Relaxed crystal structures

SrFe2O(PO4)2 (Pnma), relaxed in r2SCAN+U:
{"group": "Pnma", "cell": {"a": 14.403, "b": 6.485, "c": 7.521}, "sites": [["Sr", "4c", 0.2198, 0.25, 0.117], ["Fe", "4a", 0, 0, 0], ["Fe", "4c", 0.1177, 0.25, 0.6548], ["P", "4c", 0.3113, 0.25, 0.6095], ["P", "4c", 0.4376, 0.25, 0.1403], ["O", "4c", 0.0119, 0.25, 0.4999], ["O", "4c", 0.0561, 0.25, 0.8756], ["O", "4c", 0.239, 0.25, 0.459], ["O", "4c", 0.2505, 0.25, 0.7787], ["O", "4c", 0.485, 0.25, 0.3273], ["O", "8d", 0.1254, 0.5588, 0.104], ["O", "8d", 0.1267, 0.5611, 0.6312]]}

PbFe2O(PO4)2 (Pmc21), relaxed in r2SCAN+U:
{"group": "Pmc2_1", "cell": {"a": 6.432, "b": 7.665, "c": 14.528}, "sites": [["Pb", "2a", 0, 0.1207, 0], ["Pb", "2b", 0.5, 0.3414, 0.4468], ["Fe", "2a", 0, 0.386, 0.6058], ["Fe", "2b", 0.5, 0.0716, 0.834], ["Fe", "4c", 0.2477, 0.2837, 0.2252], ["P", "2a", 0, 0.0817, 0.7801], ["P", "2a", 0, 0.3997, 0.4121], ["P", "2b", 0.5, 0.1991, 0.0337], ["P", "2b", 0.5, 0.3703, 0.6628], ["O", "2a", 0, 0.1121, 0.2458], ["O", "2a", 0, 0.1979, 0.6968], ["O", "2a", 0, 0.2438, 0.4798], ["O", "2a", 0, 0.4104, 0.1772], ["O", "2a", 0, 0.4428, 0.9776], ["O", "2b", 0.5, 0.0338, 0.9715], ["O", "2b", 0.5, 0.1501, 0.2798], ["O", "2b", 0.5, 0.2237, 0.7311], ["O", "2b", 0.5, 0.353, 0.9685], ["O", "2b", 0.5, 0.4503, 0.2132], ["O", "4c", 0.1896, 0.105, 0.8439], ["O", "4c", 0.1934, 0.3957, 0.3492], ["O", "4c", 0.3066, 0.1934, 0.0976], ["O", "4c", 0.3093, 0.3655, 0.5994]]}

MgFe2Sb2O9 (Pnma), relaxed in r2SCAN+U:
{"group": "Pnma", "cell": {"a": 14.883, "b": 6.454, "c": 7.766}, "sites": [["Mg", "4c", 0.2162, 0.25, 0.1476], ["Fe", "4a", 0, 0, 0], ["Fe", "4c", 0.1214, 0.25, 0.6801], ["Sb", "4c", 0.3133, 0.25, 0.5864], ["Sb", "4c", 0.4248, 0.25, 0.1195], ["O", "4c", 0.0316, 0.25, 0.4976], ["O", "4c", 0.037, 0.25, 0.857], ["O", "4c", 0.2425, 0.25, 0.3924], ["O", "4c", 0.2405, 0.25, 0.787], ["O", "4c", 0.4571, 0.25, 0.3581], ["O", "8d", 0.1251, 0.4918, 0.1057], ["O", "8d", 0.1595, 0.5365, 0.6077]]}

CaFe2O(AsO4)2 (Pnma), relaxed in r2SCAN+U:
{"group": "Pnma", "cell": {"a": 14.83, "b": 6.505, "c": 7.439}, "sites": [["Ca", "4c", 0.2183, 0.25, 0.1175], ["Fe", "4a", 0, 0, 0], ["Fe", "4c", 0.1207, 0.25, 0.66], ["As", "4c", 0.3138, 0.25, 0.6131], ["As", "4c", 0.4289, 0.25, 0.1268], ["O", "4c", 0.0122, 0.25, 0.5183], ["O", "4c", 0.055, 0.25, 0.8759], ["O", "4c", 0.2422, 0.25, 0.4386], ["O", "4c", 0.2426, 0.25, 0.7923], ["O", "4c", 0.4723, 0.25, 0.3392], ["O", "8d", 0.1215, 0.5352, 0.1209], ["O", "8d", 0.1427, 0.5498, 0.6136]]}

MgFe2O(AsO4)2 (Pnma), relaxed in r2SCAN+U:
{"group": "Pnma", "cell": {"a": 14.529, "b": 6.308, "c": 7.55}, "sites": [["Mg", "4c", 0.2234, 0.25, 0.1551], ["Fe", "4a", 0, 0, 0], ["Fe", "4c", 0.1182, 0.25, 0.6667], ["As", "4c", 0.308, 0.25, 0.5957], ["As", "4c", 0.4263, 0.25, 0.1274], ["O", "4c", 0.0133, 0.25, 0.5101], ["O", "4c", 0.0419, 0.25, 0.8641], ["O", "4c", 0.2385, 0.25, 0.4188], ["O", "4c", 0.2413, 0.25, 0.7796], ["O", "4c", 0.4699, 0.25, 0.3377], ["O", "8d", 0.1318, 0.5162, 0.1031], ["O", "8d", 0.1501, 0.5508, 0.6146]]}

CdFe2O(PO4)2 (Pnma), relaxed in r2SCAN+U:
{"group": "Pnma", "cell": {"a": 14.374, "b": 6.324, "c": 7.257}, "sites": [["Cd", "4c", 0.2201, 0.25, 0.117], ["Fe", "4a", 0, 0, 0], ["Fe", "4c", 0.1188, 0.25, 0.6489], ["P", "4c", 0.3075, 0.25, 0.6121], ["P", "4c", 0.4292, 0.25, 0.1303], ["O", "4c", 0.0047, 0.25, 0.5117], ["O", "4c", 0.0531, 0.25, 0.8737], ["O", "4c", 0.2383, 0.25, 0.4504], ["O", "4c", 0.2456, 0.25, 0.7859], ["O", "4c", 0.4754, 0.25, 0.3246], ["O", "8d", 0.1305, 0.5487, 0.1106], ["O", "8d", 0.1365, 0.5597, 0.6181]]}

BaFe2O(PO4)2 (Pnma), relaxed in r2SCAN+U:
{"group": "Pnma", "cell": {"a": 14.765, "b": 6.476, "c": 7.925}, "sites": [["Ba", "4c", 0.2326, 0.25, 0.072], ["Fe", "4a", 0, 0, 0], ["Fe", "4c", 0.107, 0.25, 0.6579], ["P", "4c", 0.3159, 0.25, 0.574], ["P", "4c", 0.4508, 0.25, 0.1538], ["O", "4c", 0.0325, 0.25, 0.4598], ["O", "4c", 0.0526, 0.25, 0.8693], ["O", "4c", 0.2652, 0.25, 0.4089], ["O", "4c", 0.2421, 0.25, 0.7162], ["O", "4c", 0.4853, 0.25, 0.3404], ["O", "8d", 0.1222, 0.5589, 0.0977], ["O", "8d", 0.1098, 0.5597, 0.6307]]}
